Relaxed structures from a DFT study of Ge on P's site at the P core of the 30° Shockley partial in InP (F-43m)

They can include metastable forms and reference structures, such as a clean host or a free molecule. Learned potentials proposed many of the starting structures, and made any amorphous part.

The defect in the perfect supercell (GeIn288P287, net moment 1 μB), relaxed in r2SCAN:
576
Lattice="21.7031 -20.4618 0 21.7031 20.4618 0 0 0 16.707" pbc="T T T"
P 21.708 -17.9 0.001
In 24.118 -17.049 0.001
P 16.88 -14.492 0.002
P 24.114 -14.492 0
In 19.291 -13.64 0.001
In 26.525 -13.641 0.001
P 12.057 -11.085 0.001
P 19.29 -11.082 0.001
P 26.521 -11.084 0
In 14.468 -10.232 0.001
In 21.701 -10.23 0
In 28.932 -10.23 0
P 14.467 -7.674 0
P 21.7 -7.673 0
P 28.93 -7.674 0.001
In 9.646 -6.821 0
In 16.879 -6.821 0
In 24.111 -6.82 0
In 31.341 -6.812 0.001
P 9.648 -4.263 0
P 16.879 -4.263 0
P 24.11 -4.263 0
P 31.326 -4.257 0.028
P 38.614 -4.246 0.004
In 4.828 -3.41 0
In 12.058 -3.41 0
In 19.29 -3.41 0
In 26.523 -3.412 0
In 33.756 -3.426 0.034
P 4.827 -0.852 0
P 12.059 -0.852 0
P 19.291 -0.852 0
P 26.527 -0.854 0.002
P 33.755 -0.848 0.026
P 41.007 -0.845 0.003
In 0.009 0.004 0.002
In 7.237 0 0
In 14.469 0.001 -0.001
In 21.703 0.001 0
In 28.941 -0.004 0.003
P 7.236 2.558 0
P 14.469 2.559 -0.001
P 21.703 2.559 -0.001
P 28.938 2.555 0.002
P 36.173 2.556 0.004
In 9.647 3.41 0
In 16.88 3.412 -0.002
In 24.115 3.411 0
In 31.351 3.405 0.001
In 38.584 3.411 0.002
P 9.645 5.967 -0.001
P 24.114 5.968 -0.001
P 31.349 5.965 0.001
In 12.056 6.82 -0.001
In 26.526 6.82 0
In 33.76 6.818 0.001
P 26.526 9.378 0
In 28.937 10.23 0
P 28.938 12.788 0
In 24.114 13.643 -0.001
P 24.121 16.2 0
In 19.313 17.058 0.009
In 20.498 -17.052 2.089
P 20.496 -14.494 2.089
P 27.732 -14.493 2.088
In 15.674 -13.641 2.09
In 22.907 -13.641 2.089
P 15.673 -11.083 2.09
P 22.905 -11.084 2.089
P 30.142 -11.082 2.087
In 10.851 -10.232 2.089
In 18.084 -10.231 2.089
In 25.316 -10.231 2.089
In 32.552 -10.226 2.086
P 10.851 -7.674 2.088
P 18.083 -7.673 2.089
P 25.314 -7.674 2.09
P 32.553 -7.67 2.086
In 13.262 -6.821 2.088
In 20.495 -6.82 2.089
In 27.725 -6.821 2.089
In 34.964 -6.81 2.083
P 6.033 -4.263 2.089
P 13.263 -4.263 2.088
P 20.494 -4.263 2.088
P 27.711 -4.264 2.098
P 34.963 -4.255 2.132
In 8.443 -3.411 2.089
In 15.674 -3.41 2.088
In 22.905 -3.41 2.088
In 30.119 -3.412 2.102
In 37.378 -3.413 2.082
P 1.213 -0.85 2.091
P 8.443 -0.853 2.089
P 15.675 -0.852 2.087
P 22.908 -0.852 2.089
P 30.141 -0.852 2.097
P 37.379 -0.853 2.09
In 3.623 0.002 2.09
In 10.853 0 2.088
In 18.086 0.001 2.087
In 25.32 -0.001 2.089
In 32.551 0.01 2.101
In 39.79 -0.001 2.087
P 3.62 2.559 2.089
P 10.853 2.558 2.088
P 18.086 2.559 2.086
P 25.32 2.558 2.089
P 32.552 2.568 2.098
P 39.79 2.558 2.09
In 6.031 3.412 2.089
In 13.264 3.411 2.087
In 20.498 3.412 2.087
In 27.732 3.409 2.089
In 34.967 3.41 2.091
P 13.263 5.969 2.087
P 20.497 5.97 2.086
P 27.731 5.967 2.089
P 34.966 5.968 2.091
In 8.44 6.822 2.088
In 15.673 6.822 2.084
In 22.909 6.822 2.087
In 30.143 6.819 2.089
P 15.674 9.382 2.084
P 22.908 9.38 2.086
P 30.143 9.377 2.088
In 18.085 10.238 2.084
In 25.32 10.232 2.088
P 18.082 12.795 2.08
P 25.321 12.789 2.087
In 20.496 13.645 2.085
In 27.732 13.641 2.088
P 20.515 16.201 2.096
In 22.922 17.054 2.092
P 21.704 -17.904 4.177
In 24.115 -17.051 4.177
P 16.879 -14.495 4.178
P 24.114 -14.493 4.177
In 19.29 -13.642 4.178
In 26.525 -13.64 4.176
P 12.056 -11.084 4.178
P 19.289 -11.084 4.178
P 26.524 -11.083 4.176
In 14.467 -10.231 4.178
In 21.7 -10.231 4.177
In 28.936 -10.229 4.176
P 14.467 -7.673 4.177
P 21.698 -7.674 4.178
P 28.935 -7.672 4.176
In 9.646 -6.822 4.177
In 16.878 -6.82 4.177
In 24.109 -6.821 4.178
In 31.347 -6.818 4.175
P 9.649 -4.264 4.176
P 16.878 -4.262 4.176
P 24.102 -4.263 4.18
P 31.343 -4.26 4.183
P 38.588 -4.26 4.175
In 4.83 -3.41 4.178
In 12.059 -3.411 4.176
In 19.289 -3.41 4.176
In 26.511 -3.409 4.183
In 33.755 -3.407 4.198
P 4.828 -0.852 4.178
P 12.059 -0.853 4.176
P 19.291 -0.852 4.176
P 26.522 -0.852 4.181
P 40.997 -0.852 4.177
P 33.757 -0.848 4.187
In 0.002 0 4.177
In 7.238 0.001 4.177
In 14.47 0.001 4.176
In 21.703 0.001 4.177
In 28.934 0.001 4.181
In 36.172 -0.003 4.177
P 7.237 2.558 4.177
P 14.47 2.559 4.176
P 21.703 2.559 4.176
P 28.935 2.559 4.181
P 36.172 2.556 4.179
In 9.647 3.412 4.177
In 16.881 3.411 4.174
In 24.115 3.411 4.177
In 31.345 3.416 4.184
In 38.583 3.409 4.178
P 9.646 5.969 4.176
P 16.881 5.97 4.173
P 24.114 5.969 4.176
P 31.347 5.973 4.181
In 12.057 6.823 4.176
In 19.292 6.824 4.174
In 26.526 6.82 4.177
In 33.76 6.82 4.179
P 12.057 9.38 4.174
P 19.291 9.381 4.172
P 26.526 9.378 4.176
In 14.468 10.233 4.173
In 21.703 10.233 4.175
In 28.937 10.23 4.177
P 14.47 12.788 4.17
P 21.703 12.79 4.173
P 28.938 12.787 4.176
In 16.881 13.645 4.173
In 24.115 13.642 4.176
P 24.124 16.199 4.179
In 19.296 17.052 4.176
In 20.497 -17.052 6.266
P 20.497 -14.494 6.266
P 27.732 -14.493 6.265
In 15.674 -13.643 6.266
In 22.908 -13.641 6.265
P 15.672 -11.084 6.266
P 22.907 -11.084 6.265
P 30.142 -11.082 6.264
In 10.851 -10.232 6.266
In 18.083 -10.232 6.266
In 25.318 -10.231 6.264
P 10.851 -7.674 6.266
P 18.082 -7.673 6.265
P 25.316 -7.673 6.265
P 32.554 -7.672 6.263
In 13.262 -6.821 6.266
In 20.493 -6.821 6.265
In 27.728 -6.82 6.264
In 34.967 -6.822 6.258
P 6.036 -4.264 6.265
P 13.263 -4.263 6.265
P 20.489 -4.263 6.266
P 27.722 -4.263 6.267
P 34.972 -4.266 6.266
In 8.445 -3.411 6.265
In 15.674 -3.41 6.265
In 22.898 -3.409 6.267
In 30.134 -3.411 6.266
In 37.383 -3.411 6.265
P 1.209 -0.852 6.265
P 8.444 -0.853 6.265
P 15.675 -0.852 6.264
P 22.905 -0.851 6.266
P 30.141 -0.852 6.269
P 37.379 -0.853 6.267
In 3.62 0.001 6.265
In 10.854 0 6.265
In 18.086 0 6.264
In 25.317 0.002 6.268
In 32.552 0.004 6.271
In 39.79 -0.002 6.266
P 3.619 2.558 6.265
P 10.853 2.558 6.264
P 18.087 2.559 6.263
P 25.318 2.559 6.267
P 32.553 2.561 6.271
P 39.789 2.557 6.266
In 6.029 3.411 6.265
In 13.264 3.411 6.264
In 20.498 3.412 6.264
In 27.73 3.411 6.268
In 34.967 3.408 6.268
P 13.263 5.969 6.263
P 20.497 5.97 6.263
P 27.73 5.969 6.267
P 34.965 5.967 6.267
In 8.439 6.822 6.264
In 15.675 6.82 6.261
In 22.909 6.822 6.264
In 30.141 6.822 6.269
P 15.676 9.377 6.259
P 22.909 9.379 6.263
P 30.142 9.379 6.267
In 10.851 10.233 6.262
In 18.087 10.234 6.262
In 25.321 10.231 6.265
P 18.088 12.79 6.261
P 25.321 12.788 6.264
In 20.499 13.643 6.263
In 27.733 13.64 6.265
P 20.503 16.2 6.264
In 22.914 17.053 6.264
In 33.755 -3.411 8.334
P 16.882 5.966 8.348
In 14.47 10.229 8.346
P 14.473 12.784 8.343
P 24.125 16.199 8.349
P 21.704 -17.904 8.354
In 24.115 -17.051 8.353
P 16.879 -14.495 8.354
P 24.114 -14.494 8.353
In 19.29 -13.642 8.354
In 26.525 -13.641 8.353
P 12.056 -11.085 8.355
P 19.289 -11.084 8.354
P 26.524 -11.083 8.353
In 14.467 -10.232 8.354
In 21.7 -10.232 8.353
In 28.935 -10.23 8.352
P 14.467 -7.674 8.354
P 21.698 -7.674 8.353
P 28.934 -7.673 8.352
In 9.646 -6.822 8.354
In 16.878 -6.821 8.354
In 24.109 -6.821 8.352
In 31.347 -6.821 8.351
P 9.648 -4.264 8.354
P 16.877 -4.263 8.354
P 24.103 -4.263 8.353
P 31.343 -4.263 8.352
P 38.59 -4.262 8.352
In 4.831 -3.41 8.351
In 12.059 -3.411 8.354
In 19.288 -3.409 8.355
In 26.513 -3.41 8.351
P 4.827 -0.852 8.352
P 12.059 -0.853 8.353
P 19.29 -0.851 8.354
P 26.523 -0.852 8.356
P 33.76 -0.853 8.357
P 40.997 -0.852 8.355
In 0.002 0 8.354
In 7.238 0.001 8.353
In 14.47 0 8.353
In 21.702 0.002 8.355
In 28.935 0 8.357
In 36.174 -0.004 8.358
P 7.237 2.558 8.353
P 14.47 2.558 8.352
P 21.702 2.56 8.354
P 28.936 2.558 8.357
P 36.172 2.555 8.356
In 9.647 3.411 8.352
In 16.881 3.409 8.351
In 24.114 3.412 8.356
In 31.347 3.409 8.358
In 38.583 3.408 8.355
P 9.646 5.968 8.352
P 24.113 5.969 8.354
P 31.348 5.968 8.357
In 12.057 6.822 8.351
In 19.292 6.823 8.352
In 26.525 6.821 8.356
In 33.76 6.819 8.355
P 12.057 9.379 8.351
P 19.292 9.38 8.351
P 26.525 9.379 8.354
In 21.704 10.233 8.351
In 28.936 10.231 8.356
P 21.705 12.789 8.351
P 28.938 12.788 8.354
In 16.883 13.643 8.351
In 24.116 13.642 8.352
In 19.297 17.051 8.352
In 20.498 -17.052 10.443
P 20.496 -14.494 10.442
P 27.732 -14.494 10.441
In 15.674 -13.642 10.442
In 22.907 -13.642 10.441
P 15.673 -11.084 10.442
P 22.905 -11.084 10.441
P 30.141 -11.084 10.44
In 10.851 -10.233 10.443
In 18.084 -10.231 10.442
In 25.316 -10.232 10.44
P 10.851 -7.674 10.443
P 18.083 -7.673 10.442
P 25.312 -7.675 10.44
P 32.553 -7.673 10.44
In 13.262 -6.822 10.442
In 20.494 -6.82 10.442
In 27.723 -6.823 10.439
In 34.968 -6.824 10.429
P 6.032 -4.263 10.442
P 13.263 -4.263 10.442
P 20.494 -4.262 10.443
P 27.713 -4.266 10.438
P 34.971 -4.267 10.399
In 8.443 -3.411 10.442
In 15.673 -3.41 10.443
In 22.905 -3.41 10.444
In 30.122 -3.414 10.431
In 37.385 -3.415 10.447
P 1.213 -0.851 10.44
P 8.443 -0.853 10.441
P 15.674 -0.852 10.442
P 22.907 -0.852 10.443
P 30.143 -0.855 10.445
P 37.38 -0.855 10.445
In 3.623 0.002 10.441
In 10.853 -0.001 10.441
In 18.086 0.001 10.442
In 25.32 0 10.445
In 32.556 -0.005 10.447
In 39.791 -0.002 10.445
P 3.62 2.559 10.441
P 10.852 2.557 10.44
P 18.086 2.559 10.442
P 25.32 2.558 10.444
P 32.556 2.556 10.447
P 39.79 2.557 10.443
In 6.031 3.411 10.441
In 13.263 3.409 10.44
In 20.497 3.413 10.442
In 27.732 3.409 10.446
In 34.968 3.407 10.445
P 13.263 5.967 10.438
P 20.497 5.97 10.441
P 27.731 5.967 10.444
P 34.966 5.966 10.444
In 8.439 6.821 10.44
In 15.676 6.815 10.437
In 22.908 6.823 10.442
In 30.143 6.819 10.446
P 15.679 9.371 10.43
P 22.908 9.38 10.441
P 30.143 9.377 10.444
In 10.849 10.232 10.438
In 18.087 10.236 10.439
In 25.32 10.232 10.442
P 18.085 12.792 10.442
P 25.321 12.789 10.442
In 20.498 13.644 10.439
In 27.732 13.642 10.442
P 20.518 16.2 10.431
In 22.924 17.054 10.436
P 21.708 -17.9 12.53
In 24.118 -17.05 12.529
P 16.879 -14.494 12.531
P 24.114 -14.493 12.53
In 19.291 -13.641 12.53
In 26.524 -13.642 12.529
P 12.056 -11.086 12.531
P 19.289 -11.083 12.53
P 26.52 -11.085 12.529
In 14.468 -10.232 12.531
In 21.701 -10.23 12.53
In 28.93 -10.234 12.527
P 14.467 -7.674 12.531
P 21.699 -7.673 12.53
P 28.925 -7.678 12.527
In 9.646 -6.822 12.531
In 16.878 -6.821 12.53
In 24.111 -6.82 12.53
In 31.335 -6.823 12.525
P 9.648 -4.263 12.53
P 16.878 -4.263 12.531
P 24.111 -4.263 12.531
P 31.324 -4.266 12.514
P 38.62 -4.249 12.523
In 33.752 -3.453 12.482
In 4.828 -3.41 12.53
In 12.058 -3.41 12.53
In 19.29 -3.41 12.531
In 26.524 -3.412 12.534
P 4.827 -0.852 12.53
P 12.058 -0.852 12.53
P 19.291 -0.852 12.53
P 26.526 -0.854 12.532
P 33.764 -0.87 12.533
P 41.007 -0.847 12.53
In 0.008 0.004 12.529
In 7.237 0 12.53
In 14.469 0.001 12.53
In 21.703 0.001 12.531
In 28.94 -0.005 12.536
In 36.176 -0.011 12.54
P 7.235 2.557 12.53
P 14.469 2.559 12.529
P 21.703 2.559 12.53
P 28.938 2.554 12.533
P 36.173 2.553 12.533
In 9.646 3.409 12.528
In 16.88 3.412 12.53
In 24.115 3.411 12.532
In 31.351 3.404 12.537
In 38.584 3.409 12.532
P 9.644 5.966 12.528
P 16.88 5.97 12.529
P 24.114 5.969 12.53
P 31.349 5.964 12.533
In 12.055 6.817 12.526
In 19.292 6.825 12.529
In 26.526 6.821 12.532
In 33.76 6.818 12.532
P 12.054 9.375 12.526
P 19.29 9.382 12.529
P 26.525 9.378 12.531
In 14.469 10.218 12.516
In 21.702 10.235 12.529
In 28.937 10.231 12.531
P 14.472 12.773 12.513
P 21.703 12.792 12.529
P 28.938 12.788 12.531
In 24.114 13.643 12.53
In 16.876 13.658 12.53
P 24.121 16.2 12.529
In 19.316 17.056 12.518
In 20.509 -17.039 14.619
P 20.501 -14.484 14.619
P 27.725 -14.5 14.618
In 15.674 -13.643 14.62
In 22.912 -13.636 14.619
P 15.673 -11.085 14.619
P 22.908 -11.079 14.619
P 30.124 -11.099 14.617
In 10.851 -10.233 14.62
In 18.084 -10.232 14.619
In 25.319 -10.229 14.618
P 10.851 -7.674 14.619
P 18.083 -7.673 14.619
P 25.316 -7.672 14.619
P 32.516 -7.707 14.616
In 34.919 -6.862 14.585
In 13.262 -6.821 14.619
In 20.495 -6.821 14.619
In 27.728 -6.82 14.619
P 6.032 -4.263 14.619
P 13.263 -4.263 14.619
P 20.494 -4.263 14.619
P 27.733 -4.262 14.62
Ge 34.979 -4.245 14.633
In 8.443 -3.41 14.619
In 15.674 -3.41 14.619
In 22.906 -3.41 14.619
In 30.153 -3.418 14.626
In 37.401 -3.385 14.612
P 1.211 -0.851 14.619
P 8.443 -0.852 14.619
P 15.675 -0.852 14.618
P 22.909 -0.852 14.619
P 30.147 -0.858 14.623
P 37.416 -0.821 14.623
In 3.621 0 14.619
In 10.853 0 14.618
In 18.086 0.001 14.619
In 25.321 -0.001 14.621
In 32.566 -0.02 14.629
In 39.813 0.024 14.62
P 32.558 2.546 14.622
P 3.618 2.557 14.619
P 10.852 2.559 14.618
P 18.086 2.559 14.618
P 25.32 2.557 14.62
P 39.803 2.579 14.62
In 6.028 3.406 14.618
In 13.263 3.411 14.617
In 20.498 3.413 14.618
In 27.733 3.408 14.621
In 34.968 3.405 14.622
P 13.262 5.97 14.617
P 20.497 5.97 14.617
P 27.732 5.967 14.62
P 34.966 5.965 14.62
In 8.432 6.809 14.617
In 15.673 6.823 14.617
In 22.909 6.823 14.618
In 30.143 6.819 14.62
P 15.672 9.383 14.614
P 22.908 9.38 14.617
P 30.143 9.377 14.619
In 10.831 10.204 14.614
In 18.084 10.24 14.616
In 25.319 10.232 14.619
P 18.083 12.796 14.616
P 25.32 12.79 14.618
In 20.495 13.648 14.617
In 27.732 13.641 14.619
P 20.506 16.205 14.618
In 22.915 17.053 14.618
In 36.171 -0.008 16.704
P 16.88 5.971 16.704
In 19.292 6.825 16.705
P 12.054 9.379 16.704
P 19.29 9.382 16.703
In 14.464 10.235 16.702
In 21.702 10.235 16.705
P 14.46 12.798 16.695
P 21.703 12.792 16.704
In 16.872 13.661 16.698
